Relaxed structures: P42/nmc ZrO2(100) on P42/mnm MnO2(100)

2 cells of ZrO2(100) on 3 of MnO2(100), with [001] along [01-1]; the film is strained by +4.1% and −3.4% in the plane and +0.1% along its normal. The learned potential PET-MAD placed the film on the substrate, for up to three pairs of terminations. DFT then relaxed up to 6 Å on each side of the interface, with the rest of the substrate held and the rest of the film rigid, and the same atoms of each slab alone.

The interface (30 Mn, 104 O and 22 Zr atoms), relaxed in r2SCAN+rVV10:
156
Lattice="2.8625 4.3807 0 -5.7249 4.3807 0 0 0 56" pbc="T T F"
O -2.865 2.79 7.014
O -0.002 2.79 7.014
O -2.865 7.171 7.014
Mn -1.433 2.264 7.988
Mn 1.429 2.264 7.988
Mn -1.433 6.645 7.988
O 0.002 1.186 8.759
O -2.861 5.567 8.759
O 0.002 5.567 8.759
O -4.294 3.455 9.383
O -1.432 3.455 9.383
O 1.431 3.455 9.383
Mn -2.862 4.377 10.195
Mn 0 4.377 10.195
Mn -2.862 8.758 10.195
O -4.293 5.233 11.042
O -1.431 5.233 11.042
O 1.432 5.233 11.042
O -2.863 3.041 11.553
O 0 3.041 11.553
O -2.863 7.422 11.553
Mn -1.431 2.19 12.408
Mn 1.431 2.19 12.408
Mn -1.431 6.571 12.408
O 0 1.333 13.265
O -2.862 5.714 13.265
O 0 5.714 13.265
O -4.294 3.524 13.742
O -1.431 3.524 13.742
O 1.431 3.524 13.742
Mn 0 0 14.599
Mn -2.862 4.381 14.599
Mn 0 4.381 14.599
O -4.294 5.238 15.456
O -1.431 5.238 15.456
O 1.431 5.238 15.456
O -2.862 3.047 15.932
O 0 3.047 15.932
O -2.862 7.428 15.932
Mn -1.431 2.19 16.789
Mn 1.431 2.19 16.789
Mn -1.431 6.571 16.789
O 0 1.333 17.646
O -2.862 5.714 17.646
O 0 5.714 17.646
O -4.294 3.524 18.123
O -1.431 3.524 18.123
O 1.431 3.524 18.123
Mn 0 0 18.979
Mn -2.862 4.381 18.979
Mn 0 4.381 18.979
O -4.294 5.238 19.836
O -1.431 5.238 19.836
O 1.431 5.238 19.836
O -2.862 3.047 20.313
O 0 3.047 20.313
O -2.862 7.428 20.313
Mn -1.431 2.19 21.17
Mn 1.431 2.19 21.17
Mn -1.431 6.571 21.17
O 0 1.333 22.027
O -2.862 5.714 22.027
O 0 5.714 22.027
O -4.294 3.524 22.503
O -1.431 3.524 22.503
O 1.431 3.524 22.503
Mn 0 0 23.36
Mn -2.862 4.381 23.36
Mn 0 4.381 23.36
O -4.287 5.246 24.199
O -1.436 5.245 24.209
O 1.427 5.238 24.2
O -2.875 3.059 24.735
O 0 3.058 24.725
O -2.856 7.451 24.731
Mn -1.442 2.205 25.547
Mn -4.265 6.564 25.555
Mn -1.456 6.567 25.581
O 0.011 1.281 26.354
O -2.861 5.687 26.408
O -0.023 5.656 26.408
O -1.437 3.392 26.943
O -4.316 3.397 27.029
O 1.456 3.415 26.962
Mn -0.005 0.119 27.701
Mn 0.041 4.385 27.682
Mn -2.872 4.328 27.804
O 1.425 5.171 28.525
O -4.352 5.164 28.711
O -1.325 4.621 28.907
O 0.84 3.695 30.717
O -2.165 6.424 30.737
O -0.604 1.657 30.763
Zr -1.279 3.58 30.905
O -3.297 4.042 30.86
Zr -4.241 5.945 30.939
Zr 1.437 4.826 32.341
O -0.811 4.742 32.474
Zr -1.375 7.164 32.483
O -2.15 2.464 32.573
O -5.043 4.751 32.565
O -3.673 6.973 32.665
O 0.966 4.329 34.322
Zr -1.206 3.843 34.405
O -3.281 4.097 34.367
Zr -4.073 5.975 34.431
O -1.841 6.32 34.36
O -0.335 2.034 34.497
O -2.147 2.604 36.161
O -5.01 4.794 36.161
O -0.721 4.773 36.161
Zr 1.519 5.085 36.162
O -3.583 6.963 36.161
Zr -1.344 7.276 36.162
O -0.408 1.962 37.96
Zr -1.213 3.863 37.962
O -3.271 4.152 37.96
O 1.026 4.174 37.96
Zr -4.076 6.053 37.962
O -1.836 6.364 37.96
O -2.147 2.604 39.758
O -5.01 4.794 39.758
O -0.721 4.773 39.759
Zr 1.519 5.085 39.759
O -3.583 6.963 39.759
Zr -1.344 7.276 39.759
O -0.408 1.962 41.557
Zr -1.213 3.863 41.559
O -3.271 4.152 41.557
O 1.026 4.174 41.558
Zr -4.076 6.053 41.559
O -1.836 6.364 41.558
O -2.147 2.604 43.356
O -5.01 4.794 43.356
O -0.721 4.773 43.357
Zr 1.519 5.085 43.357
O -3.583 6.963 43.357
Zr -1.344 7.276 43.357
O -0.361 1.971 45.044
Zr -1.203 3.784 45.048
O -3.224 4.162 45.044
Zr -4.066 5.975 45.048
O 0.976 4.251 45.205
O -1.886 6.441 45.205
O -2.276 2.369 47.011
O -5.139 4.559 47.011
O -0.901 4.629 46.962
O -3.764 6.819 46.962
Zr 1.333 4.713 47.255
Zr -1.529 6.904 47.255
Zr -1.497 3.523 48.524
Zr -4.359 5.714 48.524
O -0.709 1.544 48.85
O 0.625 3.633 48.82
O -3.572 3.735 48.85
O -2.237 5.823 48.82

The strained slab of P42/nmc ZrO2(100) alone (44 O and 22 Zr atoms), relaxed in r2SCAN+rVV10:
66
Lattice="2.8625 4.3807 0 -5.7249 4.3807 0 0 0 32" pbc="T T F"
O -3.566 3.702 6.914
O -2.163 5.769 6.944
O -0.553 1.689 6.989
O 0.593 3.979 6.971
Zr -4.289 5.621 7.236
Zr -1.418 3.662 7.265
Zr -1.499 6.902 8.529
Zr 1.38 4.843 8.585
O -3.729 6.819 8.741
O -2.229 2.467 8.791
O -5.09 4.552 8.783
O -0.881 4.729 8.891
O 0.991 4.151 10.575
O -1.9 6.509 10.562
O -0.404 1.907 10.663
Zr -1.212 3.752 10.716
O -3.201 4.209 10.745
Zr -4.074 6.011 10.692
O -2.15 2.596 12.409
O -5.012 4.787 12.409
O -0.723 4.765 12.409
Zr 1.517 5.078 12.41
O -3.585 6.956 12.409
Zr -1.346 7.268 12.41
O -0.411 1.955 14.208
Zr -1.216 3.855 14.21
O -3.273 4.145 14.208
O 1.024 4.167 14.209
Zr -4.078 6.046 14.21
O -1.839 6.357 14.209
O -2.15 2.596 16.007
O -5.012 4.787 16.007
O -0.723 4.765 16.007
Zr 1.517 5.078 16.008
O -3.585 6.956 16.007
Zr -1.346 7.268 16.008
O -0.411 1.955 17.806
Zr -1.216 3.855 17.808
O -3.273 4.145 17.806
O 1.024 4.167 17.806
Zr -4.078 6.046 17.808
O -1.839 6.357 17.806
O -2.15 2.596 19.604
O -5.012 4.787 19.604
O -0.723 4.765 19.605
Zr 1.517 5.078 19.605
O -3.585 6.956 19.605
Zr -1.346 7.268 19.605
O -0.364 1.964 21.292
Zr -1.205 3.777 21.296
O -3.226 4.154 21.292
Zr -4.068 5.967 21.296
O 0.974 4.243 21.453
O -1.889 6.434 21.453
O -0.904 4.621 23.21
O -3.766 6.812 23.21
O -2.279 2.361 23.26
O -5.141 4.552 23.26
Zr 1.331 4.706 23.503
Zr -1.531 6.896 23.503
Zr -1.499 3.516 24.772
Zr -4.361 5.706 24.772
O -0.712 1.537 25.098
O 0.623 3.626 25.068
O -3.574 3.727 25.098
O -2.24 5.816 25.068
